Relaxed structures: RuB

In RuB, one Ru atom in 18 was replaced by In, Pb or Bi. All runs used one cell of 36 atoms, in which the atoms and the lattice relaxed.

RuB (P-6m2), relaxed in r2SCAN+SOC:
{"group": "P-6m2", "cell": {"a": 2.857, "c": 2.844}, "sites": [["B", "1c", "1/3", "2/3", 0], ["Ru", "1b", 0, 0, 0.5]]}

In substituting for Ru in RuB (P-6m2), 1 in 18, relaxed in r2SCAN:
{"group": "R3m", "cell": {"a": 8.667, "c": 17.057}, "sites": [["B", "9b", 0.092, 0.546, 0.5785], ["B", "9b", 0.0926, 0.5463, 0.7552], ["B", "9b", 0.1096, 0.2193, 0.4157], ["B", "9b", 0.1105, 0.221, 0.25], ["B", "9b", 0.1106, 0.2212, 0.5849], ["B", "9b", 0.1109, 0.2218, 0.7491], ["In", "3a", 0, 0, 0.9999], ["Ru", "3a", 0, 0, 0.1652], ["Ru", "3a", 0, 0, 0.3325], ["Ru", "3a", 0, 0, 0.5], ["Ru", "3a", 0, 0, 0.667], ["Ru", "3a", 0, 0, 0.8347], ["Ru", "18c", 0.0003, 0.3325, 0.3334], ["Ru", "18c", 0.0009, 0.3317, 0.5001]]}

In substituting for Ru in RuB (P-6m2), 1 in 18, relaxed in PBEsol:
{"group": "R3m", "cell": {"a": 8.611, "c": 17.031}, "sites": [["B", "9b", 0.0926, 0.5463, 0.5788], ["B", "9b", 0.0931, 0.5465, 0.7548], ["B", "9b", 0.1096, 0.2193, 0.4159], ["B", "9b", 0.1104, 0.2208, 0.2499], ["B", "9b", 0.1106, 0.2213, 0.5847], ["B", "9b", 0.1109, 0.2218, 0.7492], ["In", "3a", 0, 0, 0.9999], ["Ru", "3a", 0, 0, 0.1653], ["Ru", "3a", 0, 0, 0.3326], ["Ru", "3a", 0, 0, 0.5], ["Ru", "3a", 0, 0, 0.667], ["Ru", "3a", 0, 0, 0.8346], ["Ru", "18c", 0.0007, 0.3325, 0.3334], ["Ru", "18c", 0.0009, 0.3318, 0.5001]]}

In substituting for Ru in RuB (P-6m2), 1 in 18, relaxed in r2SCAN+SOC:
{"group": "R3m", "cell": {"a": 8.666, "c": 17.058}, "sites": [["B", "9b", 0.0923, 0.5461, 0.5785], ["B", "9b", 0.0929, 0.5464, 0.7552], ["B", "9b", 0.1096, 0.2193, 0.4158], ["B", "9b", 0.1105, 0.221, 0.25], ["B", "9b", 0.1107, 0.2213, 0.5849], ["B", "9b", 0.1109, 0.2219, 0.749], ["In", "3a", 0, 0, 0.9999], ["Ru", "3a", 0, 0, 0.1652], ["Ru", "3a", 0, 0, 0.3326], ["Ru", "3a", 0, 0, 0.5], ["Ru", "3a", 0, 0, 0.667], ["Ru", "3a", 0, 0, 0.8346], ["Ru", "18c", 0.0003, 0.3324, 0.3334], ["Ru", "18c", 0.0009, 0.3317, 0.5001]]}

In substituting for Ru in RuB (P-6m2), 1 in 18, relaxed in HSE06:
{"group": "R3m", "cell": {"a": 8.598, "c": 17.009}, "sites": [["B", "9b", 0.0916, 0.5458, 0.5783], ["B", "9b", 0.0921, 0.546, 0.7555], ["B", "9b", 0.1095, 0.219, 0.4157], ["B", "9b", 0.1105, 0.2211, 0.2498], ["B", "9b", 0.1107, 0.2213, 0.5853], ["B", "9b", 0.111, 0.222, 0.7487], ["In", "3a", 0, 0, 0], ["Ru", "3a", 0, 0, 0.1655], ["Ru", "3a", 0, 0, 0.3326], ["Ru", "3a", 0, 0, 0.4999], ["Ru", "3a", 0, 0, 0.6669], ["Ru", "3a", 0, 0, 0.8345], ["Ru", "18c", 0.001, 0.3315, 0.5001], ["Ru", "18c", 0.0011, 0.3339, 0.0001]]}

Pb substituting for Ru in RuB (P-6m2), 1 in 18, relaxed in r2SCAN:
{"group": "R3m", "cell": {"a": 8.737, "c": 16.968}, "sites": [["B", "9b", 0.08, 0.54, 0.5787], ["B", "9b", 0.0822, 0.5411, 0.7555], ["B", "9b", 0.109, 0.2181, 0.4152], ["B", "9b", 0.1099, 0.2197, 0.5846], ["B", "9b", 0.1103, 0.2205, 0.7503], ["B", "9b", 0.1104, 0.2208, 0.2489], ["Pb", "3a", 0, 0, 0.9997], ["Ru", "3a", 0, 0, 0.1635], ["Ru", "3a", 0, 0, 0.3315], ["Ru", "3a", 0, 0, 0.4998], ["Ru", "3a", 0, 0, 0.6678], ["Ru", "3a", 0, 0, 0.8361], ["Ru", "18c", 0.0006, 0.3368, 0.0001], ["Ru", "18c", 0.0018, 0.3312, 0.5002]]}

Pb substituting for Ru in RuB (P-6m2), 1 in 18, relaxed in PBEsol:
{"group": "R3m", "cell": {"a": 8.677, "c": 16.949}, "sites": [["B", "9b", 0.0813, 0.5407, 0.5788], ["B", "9b", 0.0831, 0.5415, 0.7552], ["B", "9b", 0.109, 0.218, 0.4154], ["B", "9b", 0.1099, 0.2198, 0.5846], ["B", "9b", 0.1103, 0.2206, 0.249], ["B", "9b", 0.1104, 0.2207, 0.7503], ["Pb", "3a", 0, 0, 0.9998], ["Ru", "3a", 0, 0, 0.1637], ["Ru", "3a", 0, 0, 0.3317], ["Ru", "3a", 0, 0, 0.4999], ["Ru", "3a", 0, 0, 0.6677], ["Ru", "3a", 0, 0, 0.836], ["Ru", "18c", 0.0005, 0.3369, 0.0001], ["Ru", "18c", 0.0018, 0.3313, 0.5001]]}

Pb substituting for Ru in RuB (P-6m2), 1 in 18, relaxed in r2SCAN+SOC:
{"group": "R3m", "cell": {"a": 8.735, "c": 16.965}, "sites": [["B", "9b", 0.0804, 0.5402, 0.5787], ["B", "9b", 0.0825, 0.5412, 0.7555], ["B", "9b", 0.109, 0.2181, 0.4152], ["B", "9b", 0.1099, 0.2198, 0.5846], ["B", "9b", 0.1103, 0.2206, 0.7502], ["B", "9b", 0.1104, 0.2208, 0.249], ["Pb", "3a", 0, 0, 0.9998], ["Ru", "3a", 0, 0, 0.1635], ["Ru", "3a", 0, 0, 0.3316], ["Ru", "3a", 0, 0, 0.4998], ["Ru", "3a", 0, 0, 0.6678], ["Ru", "3a", 0, 0, 0.8361], ["Ru", "18c", 0.0006, 0.3368, 0.0001], ["Ru", "18c", 0.0017, 0.3313, 0.5002]]}

Pb substituting for Ru in RuB (P-6m2), 1 in 18, relaxed in HSE06:
{"group": "R3m", "cell": {"a": 8.669, "c": 16.907}, "sites": [["B", "9b", 0.0783, 0.5391, 0.5786], ["B", "9b", 0.0811, 0.5406, 0.7558], ["B", "9b", 0.1088, 0.2177, 0.4151], ["B", "9b", 0.1098, 0.2195, 0.5849], ["B", "9b", 0.1102, 0.2203, 0.7504], ["B", "9b", 0.1105, 0.2209, 0.2484], ["Pb", "3a", 0, 0, 0.9997], ["Ru", "3a", 0, 0, 0.1632], ["Ru", "3a", 0, 0, 0.3314], ["Ru", "3a", 0, 0, 0.4996], ["Ru", "3a", 0, 0, 0.6678], ["Ru", "3a", 0, 0, 0.8365], ["Ru", "18c", 0.0007, 0.3362, 0.0002], ["Ru", "18c", 0.0019, 0.3309, 0.5002]]}

Bi substituting for Ru in RuB (P-6m2), 1 in 18, relaxed in r2SCAN:
{"group": "R3m", "cell": {"a": 8.773, "c": 16.906}, "sites": [["B", "9b", 0.0725, 0.5363, 0.5791], ["B", "9b", 0.0758, 0.5379, 0.7556], ["B", "9b", 0.1087, 0.2174, 0.4148], ["B", "9b", 0.1095, 0.2191, 0.5844], ["B", "9b", 0.1102, 0.2204, 0.751], ["B", "9b", 0.1106, 0.2212, 0.2483], ["Bi", "3a", 0, 0, 0.9997], ["Ru", "3a", 0, 0, 0.1623], ["Ru", "3a", 0, 0, 0.3308], ["Ru", "3a", 0, 0, 0.4998], ["Ru", "3a", 0, 0, 0.6684], ["Ru", "3a", 0, 0, 0.8372], ["Ru", "18c", 0.0001, 0.3375, 0.0002], ["Ru", "18c", 0.0023, 0.338, 0.1669]]}

Bi substituting for Ru in RuB (P-6m2), 1 in 18, relaxed in PBEsol:
{"group": "R3m", "cell": {"a": 8.71, "c": 16.894}, "sites": [["B", "9b", 0.0749, 0.5375, 0.579], ["B", "9b", 0.0773, 0.5386, 0.7552], ["B", "9b", 0.1087, 0.2173, 0.4151], ["B", "9b", 0.1097, 0.2193, 0.5845], ["B", "9b", 0.1103, 0.2207, 0.7509], ["B", "9b", 0.1104, 0.2208, 0.2484], ["Bi", "3a", 0, 0, 0.9998], ["Ru", "3a", 0, 0, 0.1628], ["Ru", "3a", 0, 0, 0.3311], ["Ru", "3a", 0, 0, 0.4999], ["Ru", "3a", 0, 0, 0.6683], ["Ru", "3a", 0, 0, 0.8369], ["Ru", "18c", 0, 0.3375, 0.0001], ["Ru", "18c", 0.0022, 0.3379, 0.1668]]}

Bi substituting for Ru in RuB (P-6m2), 1 in 18, relaxed in r2SCAN+SOC:
{"group": "R3m", "cell": {"a": 8.775, "c": 16.9}, "sites": [["B", "9b", 0.0723, 0.5361, 0.5791], ["B", "9b", 0.0755, 0.5378, 0.7555], ["B", "9b", 0.1087, 0.2175, 0.4148], ["B", "9b", 0.1095, 0.219, 0.5844], ["B", "9b", 0.1101, 0.2203, 0.7511], ["B", "9b", 0.1106, 0.2212, 0.2483], ["Bi", "3a", 0, 0, 0.9998], ["Ru", "3a", 0, 0, 0.1622], ["Ru", "3a", 0, 0, 0.3308], ["Ru", "3a", 0, 0, 0.4998], ["Ru", "3a", 0, 0, 0.6685], ["Ru", "3a", 0, 0, 0.8373], ["Ru", "18c", 0.0001, 0.3376, 0.0002], ["Ru", "18c", 0.0023, 0.338, 0.1669]]}

Bi substituting for Ru in RuB (P-6m2), 1 in 18, relaxed in HSE06:
{"group": "R3m", "cell": {"a": 8.707, "c": 16.843}, "sites": [["B", "9b", 0.0691, 0.5346, 0.5793], ["B", "9b", 0.0739, 0.5369, 0.7559], ["B", "9b", 0.1085, 0.2171, 0.4148], ["B", "9b", 0.1094, 0.2188, 0.5845], ["B", "9b", 0.1098, 0.2196, 0.7512], ["B", "9b", 0.1106, 0.2213, 0.2477], ["Bi", "3a", 0, 0, 0.9997], ["Ru", "3a", 0, 0, 0.1616], ["Ru", "3a", 0, 0, 0.3305], ["Ru", "3a", 0, 0, 0.4995], ["Ru", "3a", 0, 0, 0.6684], ["Ru", "3a", 0, 0, 0.8377], ["Ru", "18c", 0.0002, 0.3371, 0.0002], ["Ru", "18c", 0.0022, 0.3383, 0.1669]]}
